Relaxed structures from a DFT study of the (-113) twin boundary in monoclinic HfO2

They can include metastable forms and reference structures, such as a clean host or a free molecule. Learned potentials proposed many of the starting structures, and made any amorphous part.

The cleaved cell (72 Hf and 144 O atoms), relaxed in r2SCAN:
216
Lattice="7.2799 0 0 -2.8831 11.5474 0 0 0 42.8845" pbc="T T F"
O 1.863 0.32 6.225
O 0.397 5.62 6.376
O 4.101 5.427 6.865
O -1.781 7.92 7.049
Hf 3.613 0.358 7.198
O 5.744 0.93 7.217
Hf 2.152 5.924 7.286
Hf -1.323 6.042 7.417
Hf 0.403 0.448 7.57
O 1.207 10.119 7.703
O 2.682 7.818 7.846
O 3.762 2.346 7.907
O 0.387 2.222 8.426
Hf 4.534 8.502 8.648
O 2.249 0.484 8.73
O 1.98 4.533 8.702
O 0.52 6.712 8.688
Hf 5.59 2.572 8.775
O -1.083 4.514 9.128
Hf 1.15 8.678 9.097
O 4.374 10.709 9.142
Hf 2.269 2.607 9.346
O 4.972 6.703 9.315
O -0.877 9.134 9.341
O 5.508 1.232 10.232
O 3.011 8.791 10.248
O 4.127 3.375 10.269
Hf 0.808 5.428 10.28
O 1.069 10.39 10.441
Hf -0.893 10.83 10.478
Hf 4.693 5.354 10.771
O 1.127 3.439 10.878
O 2.706 5.865 10.92
Hf 2.978 10.839 10.936
O 2.577 1.341 11.079
O 0.787 7.487 11.15
O 0.428 0.117 11.8
O -0.703 5.463 11.764
Hf 4.427 2.127 11.984
O 4.664 7.094 12.027
O -1.141 9.513 12.013
Hf 2.671 7.645 12.116
Hf 1.031 2.118 12.444
O 6.319 2.615 12.54
O 4.87 0.215 12.564
Hf -0.731 7.603 12.597
O 4.377 4.237 12.737
O 3.287 9.618 12.706
O 2.927 2.265 13.473
O 0.993 3.892 13.613
O 1.149 8.459 13.578
Hf -2.138 10.43 13.621
Hf -1.008 4.387 13.731
O 2.502 6.319 13.663
Hf 1.761 10.425 14.117
Hf 2.869 4.384 14.243
O -0.234 10.937 14.172
O 0.691 0.992 14.339
O -0.405 6.36 14.315
O -1.746 8.526 14.269
O 4.744 5.199 15.173
O 3.655 10.552 15.166
O 4.592 0.653 15.263
O 6.12 3.059 15.264
Hf 1.472 7.209 15.289
Hf 2.597 1.149 15.378
Hf 5.346 7.182 15.761
Hf 6.475 1.105 15.894
O 3.173 3.122 15.938
O 1.817 5.277 15.894
O 3.344 7.658 15.963
O 1.457 9.337 16.076
O 1.054 1.94 16.8
O -0.039 7.332 16.809
Hf 5.06 3.929 16.877
O -0.448 11.369 16.906
O -1.994 8.913 16.996
Hf 3.314 9.456 17.148
Hf 1.604 3.92 17.392
O 5.389 2.003 17.473
O -0.366 4.444 17.581
O 5.033 6.043 17.635
Hf -0.079 9.441 17.56
O 3.895 11.439 17.639
O 3.504 4.099 18.324
Hf 1.372 0.698 18.565
O 1.754 10.338 18.587
O 1.594 5.713 18.694
O 2.981 8.121 18.72
Hf -0.373 6.227 18.765
Hf 3.565 6.217 19.023
Hf 5.217 0.793 19.099
O -1.124 10.303 19.055
O 1.262 2.81 19.242
O 3.217 1.235 19.266
O 0.282 8.208 19.394
O -0.186 0.961 20.045
O 5.31 7.115 20.012
O 5.182 2.682 20.066
Hf 3.127 3.116 20.273
O -0.65 5.01 20.398
Hf 2.119 9.217 20.362
O 4.067 9.684 20.562
O 3.685 5.164 20.74
Hf -1.233 9.037 20.679
Hf -0.251 2.977 20.844
O 2.139 11.377 21.159
O -1.204 11.182 21.338
O 1.51 3.972 21.397
O 2.226 7.559 21.806
O 0.605 9.505 21.823
Hf 5.478 5.841 21.932
Hf 4.179 11.369 21.94
O 3.403 2.081 22.031
O -1.661 7.857 22.424
Hf 3.265 0.063 22.528
Hf 2.019 5.592 22.5
O 0.021 1.775 22.644
O 5.696 3.73 22.616
O 3.911 5.425 23.141
O 3.746 9.749 23.059
O -0.04 5.602 23.275
Hf 1.974 8.746 23.604
Hf 3.873 3.254 23.773
O -1.342 10.923 23.757
O 1.899 3.913 23.877
O 1.587 10.79 24.022
Hf -0.05 3.442 24.07
Hf -1.925 8.888 24.185
O 3.138 1.341 24.444
O 2.031 6.727 24.402
O 0.133 8.46 24.4
O 5.396 2.431 25.044
O 5.443 7 25.172
O 3.484 8.569 25.197
O 3.974 4.513 25.404
Hf 0.161 6.56 25.351
Hf 1.384 0.436 25.451
Hf 4.734 0.443 25.67
O 0.816 2.351 25.708
O -0.415 4.558 25.849
O 3.817 11.476 25.769
Hf 3.602 6.462 25.876
O -1.572 9.844 26.169
O 2.873 0.252 26.806
O 1.727 5.653 26.817
O 1.844 10.185 26.831
Hf 5.04 3.661 26.885
O 0.297 7.738 27
Hf 3.807 9.663 27.071
Hf 1.146 3.671 27.289
O 3.123 3.145 27.469
O 4.696 5.602 27.538
O 5.071 1.554 27.609
O 3.285 7.69 27.639
Hf 0.004 9.682 27.576
O 1.171 1.843 28.424
O -0.7 3.553 28.362
Hf 1.423 6.856 28.565
O -1.881 8.848 28.605
O 4.01 10.995 28.566
Hf 3.177 1.398 28.668
Hf 6.588 1.407 29.117
Hf 4.813 6.879 29.103
O 1.116 8.821 29.158
O 1.479 4.763 29.303
O -0.448 6.438 29.281
O -0.307 10.954 29.253
O 4.713 0.572 30.057
O 2.925 6.754 30.097
O 3.329 2.727 30.193
O 4.865 5.09 30.243
Hf -2.198 10.115 30.252
Hf -0.41 4.631 30.356
O 0.36 0.519 30.714
Hf 1.226 10.151 30.677
O 6.266 2.638 30.843
Hf 2.966 4.673 30.842
O 3.231 9.64 30.925
O 5.097 7.916 31.19
O -0.638 9.943 31.644
Hf 4.368 1.793 31.783
O 1.105 3.832 31.764
O 1.283 8.368 31.907
O -0.32 5.907 31.983
Hf 3.239 7.872 32.154
Hf 0.494 1.801 32.283
O 2.486 1.321 32.397
O 4.034 3.7 32.488
Hf -0.563 7.889 32.527
O 1.512 11.301 32.533
O 2.721 5.881 32.563
O 5.857 1.714 33.295
O -2.386 11.531 33.399
Hf 0.78 5.005 33.55
O 3.556 9.177 33.72
Hf -0.375 11.14 33.679
O 4.76 6.842 33.928
Hf 2.958 11.167 34.027
O 0.823 2.808 34.124
Hf 4.22 4.836 34.074
O -1.023 9.141 34.116
O 0.589 6.999 34.159
O -1.031 4.53 34.367
O 1.212 10.191 34.823
O 2.34 4.723 34.897
O 2.555 0.884 35.17
Hf 4.624 8.249 35.304
Hf 6.302 2.566 35.355
O 4.327 3.262 35.534
Hf 2.196 2.736 35.633
Hf 0.797 8.397 35.553
O 6.07 0.628 35.671
O 2.765 8.063 36.083
O -0.992 8.134 36.456
O 0.523 2.849 36.659
